Relaxed point defects in AgAlO2 (R-3m)

Each is one defect in a periodic cell, named by the atoms that it adds and removes. Nearby atoms may have rearranged, and its site needn't be the most stable one. Unless it was free, the lattice is the bulk crystal's, which may come from another functional.

N in place of one O atom (Ag18Al18NO35, charge +1), loosely relaxed in r2SCAN:
72
Lattice="-2.8799 -6.6509 6.13 -7.1998 -0.8314 -6.13 0 -8.3136 -6.13" pbc="T T T"
N -7.306 -9.719 -10.376
Al -5.733 -10.065 -9.211
Al -7.214 -7.335 -9.069
O -5.862 -8.362 -8.337
O -7.185 -10.825 -8.158
O -2.924 -8.32 -8.238
O -7.204 -5.741 -8.192
Ag -8.659 -13.306 -6.163
Ag -5.778 -8.333 -6.165
Ag -7.191 -10.823 -6.082
Ag -4.312 -10.816 -6.109
Ag -2.896 -8.321 -6.106
Ag -7.195 -5.789 -6.094
Ag -4.327 -5.837 -6.117
Ag -5.724 -3.336 -6.109
O -0.94 -10.368 -4.198
O -8.692 -13.307 -4.017
O -5.797 -13.296 -4.007
O -7.214 -10.797 -4
O -4.315 -10.825 -3.988
O -8.648 -8.284 -4.025
O -5.773 -8.31 -4.023
O -2.9 -8.318 -3.974
O -7.196 -5.779 -4.011
O -4.302 -5.847 -4.003
O -1.416 -5.833 -3.98
O -5.643 -3.42 -3.982
O -2.862 -3.338 -4.021
Al -7.24 -14.151 -3.085
Al -8.649 -11.6 -3.055
Al -7.213 -9.119 -3.053
Al -4.346 -9.14 -3.076
Al -5.755 -6.653 -3.053
Al -2.89 -6.655 -3.062
Al -8.646 -6.609 -3.099
Al -1.441 -4.124 -3.07
Al -2.892 -1.663 -3.073
Al -5.818 -11.642 -3.043
Al -4.273 -4.188 -3.037
Al -7.101 -4.138 -3.031
Al -3.038 -11.707 -2.928
Al -1.48 -9.095 -2.919
O -8.656 -4.87 -2.215
O -7.252 -12.486 -2.104
O -4.409 -12.503 -2.056
O -5.77 -9.973 -2.105
O -2.865 -10.026 -2.135
O -8.65 -9.938 -2.105
O -4.319 -7.498 -2.089
O -1.405 -7.46 -2.102
O -7.219 -7.446 -2.119
O -5.735 -5.016 -2.069
O -2.855 -4.997 -2.098
O -4.296 -2.505 -2.087
O -1.447 -2.472 -2.148
Ag -1.438 -2.485 -0.074
Ag -5.754 -9.987 0.003
Ag -2.882 -9.987 0.006
Ag -7.218 -7.482 -0.009
Ag -4.331 -7.482 0.004
Ag -1.443 -7.472 0.018
Ag -5.767 -4.999 0.024
Ag -2.884 -4.971 0.006
Ag -4.33 -12.507 0.054
O -2.875 -9.964 2.108
O -7.214 -7.501 2.1
O -4.334 -7.464 2.102
O -2.911 -4.926 2.112
Al -2.883 -8.287 3.05
Al -4.371 -5.831 3.061
O -2.89 -6.591 3.976
Ag -2.901 -6.701 6.045

N in place of one O atom (Ag35Al35NO69, charge -1), relaxed in r2SCAN:
140
Lattice="-8.6398 6.6509 -6.13 1.44 -10.8077 -6.13 -10.0798 -7.4823 0" pbc="T T T"
N -7.2 -4.157 -10.245
O -14.349 -11.634 -10.143
O -11.508 -11.641 -10.14
O -10.08 -9.156 -10.141
O -15.81 -9.104 -10.144
O -12.95 -9.14 -10.141
O -11.526 -6.653 -10.146
O -8.657 -6.697 -10.143
O -5.738 -6.699 -10.141
O -14.396 -6.641 -10.143
O -10.129 -4.148 -10.142
O -8.67 -1.62 -10.143
Al -8.616 -4.974 -9.263
Al -5.782 -4.975 -9.263
Al -7.2 -2.519 -9.264
Al -12.957 -12.472 -9.188
Al -10.078 -12.473 -9.189
Al -14.399 -9.976 -9.191
Al -11.516 -9.978 -9.189
Al -8.638 -9.981 -9.188
Al -15.839 -7.479 -9.189
Al -12.958 -7.479 -9.191
Al -10.078 -7.484 -9.189
Al -7.197 -7.485 -9.189
Al -4.316 -7.487 -9.186
Al -14.401 -4.985 -9.19
Al -11.521 -4.985 -9.188
Al -12.964 -2.491 -9.188
Al -10.081 -2.491 -9.188
Al -8.643 0.005 -9.188
O -10.078 -5.818 -8.253
O -4.32 -5.821 -8.251
O -7.2 -0.83 -8.252
O -11.515 -13.306 -8.234
O -8.636 -13.306 -8.242
O -12.944 -10.804 -8.23
O -10.075 -10.814 -8.233
O -7.197 -10.819 -8.237
O -14.388 -8.302 -8.231
O -11.516 -8.313 -8.234
O -8.64 -8.33 -8.23
O -5.754 -8.333 -8.23
O -2.875 -8.32 -8.234
O -15.84 -5.813 -8.235
O -12.961 -5.815 -8.233
O -7.199 -5.84 -8.239
O -14.407 -3.322 -8.236
O -11.535 -3.317 -8.229
O -8.657 -3.313 -8.239
O -5.742 -3.315 -8.239
O -12.969 -0.824 -8.238
O -10.094 -0.817 -8.23
O -8.643 1.67 -8.235
Ag -7.205 -15.808 -6.129
Ag -8.639 -13.311 -6.126
Ag -5.761 -13.31 -6.127
Ag -2.876 -13.301 -6.126
Ag -10.077 -10.812 -6.124
Ag -7.195 -10.816 -6.126
Ag -4.313 -10.814 -6.122
Ag -1.427 -10.807 -6.124
Ag -11.518 -8.311 -6.129
Ag -8.637 -8.317 -6.129
Ag -5.757 -8.318 -6.125
Ag -2.877 -8.317 -6.12
Ag 0.005 -8.327 -6.126
Ag -12.961 -5.816 -6.126
Ag -10.074 -5.814 -6.147
Ag -7.198 -5.822 -6.145
Ag -4.322 -5.818 -6.141
Ag -1.439 -5.827 -6.121
Ag -14.406 -3.32 -6.123
Ag -11.523 -3.32 -6.124
Ag -8.643 -3.32 -6.144
Ag -5.757 -3.324 -6.143
Ag -2.877 -3.325 -6.125
Ag -15.852 -0.827 -6.127
Ag -12.969 -0.826 -6.123
Ag -10.085 -0.826 -6.124
Ag -7.201 -0.834 -6.142
Ag -4.32 -0.83 -6.126
Ag -14.405 1.663 -6.127
Ag -11.52 1.67 -6.123
Ag -8.64 1.668 -6.122
Ag -5.764 1.668 -6.122
Ag -10.072 4.167 -6.124
Ag -7.208 4.168 -6.123
O -8.642 -13.288 -4.016
O -10.082 -10.804 -4.016
O -7.2 -10.805 -4.016
O -4.331 -10.804 -4.01
O -11.523 -8.316 -4.023
O -8.639 -8.316 -4.024
O -5.761 -8.314 -4.017
O -2.892 -8.305 -4.007
O -12.959 -5.822 -4.017
O -10.081 -5.817 -4.032
O -7.2 -5.819 -4.029
O -4.323 -5.817 -4.021
O -1.449 -5.807 -4.011
O -14.388 -3.333 -4.014
O -11.518 -3.324 -4.016
O -8.64 -3.323 -4.027
O -5.761 -3.326 -4.024
O -2.884 -3.325 -4.016
O -10.078 -0.834 -4.013
O -7.198 -0.835 -4.021
O -4.321 -0.835 -4.016
O -8.637 1.648 -4.008
O -5.753 1.65 -4.01
Al -8.642 -11.635 -3.061
Al -10.081 -9.14 -3.063
Al -7.203 -9.142 -3.063
Al -11.516 -6.653 -3.067
Al -8.643 -6.651 -3.072
Al -5.765 -6.649 -3.068
Al -2.885 -6.645 -3.059
Al -12.957 -4.16 -3.061
Al -10.078 -4.16 -3.07
Al -7.203 -4.159 -3.074
Al -4.324 -4.156 -3.066
Al -1.443 -4.152 -3.06
Al -8.638 -1.666 -3.067
Al -5.761 -1.666 -3.066
Al -2.881 -1.663 -3.063
Al -7.196 0.824 -3.06
Al -4.317 0.827 -3.06
O -8.641 -9.975 -2.115
O -10.08 -7.48 -2.131
O -7.202 -7.479 -2.12
O -11.517 -4.989 -2.118
O -8.639 -4.987 -2.123
O -5.765 -4.986 -2.116
O -2.887 -4.981 -2.107
O -7.2 -2.499 -2.115
O -4.323 -2.496 -2.112
O -1.443 -2.492 -2.115
O -5.758 -0.01 -2.107
O -2.88 -0.002 -2.115
Ag -10.079 -7.482 -0.007

N in place of one O atom (Ag35Al35NO69, atomic moments summing to 0.9 μB), relaxed in r2SCAN:
140
Lattice="-8.6398 6.6509 -6.13 1.44 -10.8077 -6.13 -10.0798 -7.4823 0" pbc="T T T"
Ag -7.198 -4.156 -12.245
O -14.359 -11.639 -10.158
O -15.82 -9.111 -10.159
O -11.527 -6.654 -10.151
O -8.656 -6.689 -10.156
O -5.741 -6.691 -10.156
O -10.121 -4.153 -10.155
N -7.201 -4.159 -10.232
O -8.664 -1.627 -10.157
O -11.51 -11.644 -10.146
O -10.082 -9.156 -10.146
O -12.955 -9.144 -10.148
O -14.399 -6.642 -10.148
Al -7.2 -2.496 -9.251
Al -12.953 -12.475 -9.192
Al -10.076 -12.474 -9.19
Al -14.398 -9.977 -9.198
Al -11.519 -9.98 -9.191
Al -8.639 -9.982 -9.19
Al -15.839 -7.476 -9.193
Al -12.961 -7.482 -9.194
Al -10.084 -7.489 -9.192
Al -7.198 -7.487 -9.194
Al -4.314 -7.49 -9.191
Al -14.403 -4.986 -9.191
Al -11.527 -4.989 -9.192
Al -8.638 -4.988 -9.249
Al -5.762 -4.989 -9.249
Al -12.963 -2.491 -9.19
Al -10.083 -2.492 -9.195
Al -8.643 0.008 -9.192
O -10.08 -5.82 -8.255
O -7.199 -5.829 -8.252
O -4.319 -5.822 -8.254
O -8.645 -3.322 -8.254
O -5.754 -3.323 -8.255
O -7.201 -0.83 -8.256
O -11.515 -13.307 -8.235
O -8.635 -13.307 -8.238
O -12.954 -10.809 -8.238
O -10.077 -10.814 -8.235
O -7.196 -10.815 -8.237
O -14.396 -8.31 -8.238
O -11.521 -8.316 -8.238
O -8.64 -8.323 -8.237
O -5.756 -8.324 -8.236
O -2.874 -8.319 -8.233
O -15.842 -5.815 -8.236
O -12.963 -5.818 -8.236
O -14.405 -3.322 -8.234
O -11.527 -3.322 -8.235
O -12.964 -0.827 -8.237
O -10.085 -0.825 -8.236
O -8.641 1.669 -8.233
Ag -7.202 -15.801 -6.132
Ag -8.641 -13.302 -6.128
Ag -5.763 -13.306 -6.13
Ag -2.881 -13.303 -6.128
Ag -10.079 -10.808 -6.124
Ag -7.198 -10.811 -6.127
Ag -4.318 -10.811 -6.124
Ag -1.433 -10.807 -6.126
Ag -11.518 -8.312 -6.127
Ag -8.638 -8.316 -6.128
Ag -5.761 -8.316 -6.127
Ag -2.881 -8.313 -6.123
Ag 0.003 -8.32 -6.129
Ag -12.957 -5.821 -6.125
Ag -10.074 -5.818 -6.141
Ag -7.199 -5.821 -6.146
Ag -4.323 -5.817 -6.14
Ag -1.441 -5.821 -6.123
Ag -14.399 -3.327 -6.126
Ag -11.52 -3.325 -6.126
Ag -8.642 -3.323 -6.147
Ag -5.757 -3.325 -6.147
Ag -2.879 -3.324 -6.127
Ag -15.845 -0.829 -6.129
Ag -12.964 -0.829 -6.126
Ag -10.083 -0.832 -6.126
Ag -7.199 -0.837 -6.141
Ag -4.318 -0.833 -6.128
Ag -14.399 1.665 -6.13
Ag -11.518 1.666 -6.125
Ag -8.638 1.66 -6.124
Ag -5.759 1.661 -6.124
Ag -10.073 4.162 -6.126
Ag -7.203 4.161 -6.126
O -8.642 -13.289 -4.021
O -10.081 -10.802 -4.011
O -7.204 -10.802 -4.014
O -4.331 -10.804 -4.014
O -11.519 -8.314 -4.014
O -8.64 -8.314 -4.016
O -5.763 -8.312 -4.015
O -2.888 -8.307 -4.014
O -12.955 -5.823 -4.012
O -10.079 -5.82 -4.022
O -7.2 -5.821 -4.023
O -4.32 -5.817 -4.02
O -1.445 -5.808 -4.013
O -14.389 -3.334 -4.018
O -11.517 -3.33 -4.014
O -8.638 -3.328 -4.024
O -5.757 -3.325 -4.024
O -2.877 -3.322 -4.013
O -10.078 -0.837 -4.016
O -7.196 -0.835 -4.021
O -4.315 -0.832 -4.014
O -8.638 1.651 -4.015
O -5.751 1.652 -4.013
Al -8.642 -11.635 -3.061
Al -10.079 -9.14 -3.061
Al -7.201 -9.142 -3.062
Al -11.514 -6.653 -3.064
Al -8.641 -6.651 -3.069
Al -5.761 -6.648 -3.068
Al -2.882 -6.646 -3.061
Al -12.956 -4.161 -3.061
Al -10.076 -4.159 -3.069
Al -7.198 -4.157 -3.073
Al -4.32 -4.156 -3.066
Al -1.441 -4.153 -3.06
Al -8.636 -1.666 -3.067
Al -5.758 -1.665 -3.067
Al -2.879 -1.663 -3.061
Al -7.196 0.825 -3.062
Al -4.316 0.827 -3.059
O -8.641 -9.972 -2.103
O -10.078 -7.481 -2.108
O -7.202 -7.479 -2.107
O -11.514 -4.992 -2.105
O -8.638 -4.99 -2.111
O -5.762 -4.987 -2.112
O -2.883 -4.983 -2.105
O -7.198 -2.499 -2.112
O -4.319 -2.495 -2.108
O -1.439 -2.49 -2.102
O -5.756 -0.006 -2.105
O -2.875 -0.002 -2.103

One interstitial He atom (Ag4Al4HeO8), relaxed in r2SCAN with the lattice free:
17
Lattice="-2.9147 -5.0485 0 0 10.0969 0 0 16.8282 -6.1811" pbc="T T T"
Ag -1.366 14.348 -6.114
Ag -0.002 16.711 -6.114
Ag -1.552 19.396 -6.114
Ag -0.002 21.867 -6.141
O -1.473 9.254 -4.012
O -0.002 11.77 -4.005
O -1.446 14.302 -4.012
O -0.002 16.803 -4.012
Al -1.454 5.877 -3.058
Al -0.002 8.404 -3.068
Al -1.464 10.926 -3.058
Al -0.002 13.459 -3.058
O -1.425 7.583 -2.123
O -0.002 10.048 -2.123
O -1.493 12.631 -2.123
O -0.002 15.136 -2.088
He -0.002 11.77 -1.026
